Relaxed crystal structures

Ca2Ga7Ge (P-4m2), relaxed in r2SCAN:
{"group": "P-4m2", "cell": {"a": 4.404, "c": 10.407}, "sites": [["Ca", "2g", 0, 0.5, 0.2486], ["Ga", "1a", 0, 0, 0], ["Ga", "1b", 0.5, 0.5, 0], ["Ga", "1c", 0.5, 0.5, 0.5], ["Ga", "2g", 0, 0.5, 0.6321], ["Ga", "2g", 0, 0.5, 0.867], ["Ge", "1d", 0, 0, 0.5]]}

Y2Ir2Ge (Immm), relaxed in r2SCAN:
{"group": "Immm", "cell": {"a": 4.119, "b": 5.714, "c": 8.513}, "sites": [["Y", "4i", 0, 0, 0.2998], ["Ir", "4g", 0, 0.2624, 0], ["Ge", "2b", 0, 0.5, 0.5]]}

CaPt4Ge2 (P42/mnm), relaxed in r2SCAN:
{"group": "P4_2/mnm", "cell": {"a": 7.854, "c": 3.916}, "sites": [["Ca", "2a", 0, 0, 0], ["Pt", "8i", 0.1737, 0.5761, 0], ["Ge", "4f", 0.2733, 0.2733, 0]]}

Ca2Ga7Ge (P4mm), relaxed in r2SCAN:
{"group": "P4mm", "cell": {"a": 4.405, "c": 10.4}, "sites": [["Ca", "1a", 0, 0, 0], ["Ca", "1b", 0.5, 0.5, 0.5062], ["Ga", "2c", 0.5, 0, 0.2531], ["Ga", "2c", 0.5, 0, 0.7554], ["Ge", "1a", 0, 0, 0.3887], ["Ga", "1a", 0, 0, 0.625], ["Ga", "1b", 0.5, 0.5, 0.8885], ["Ga", "1b", 0.5, 0.5, 0.1247]]}
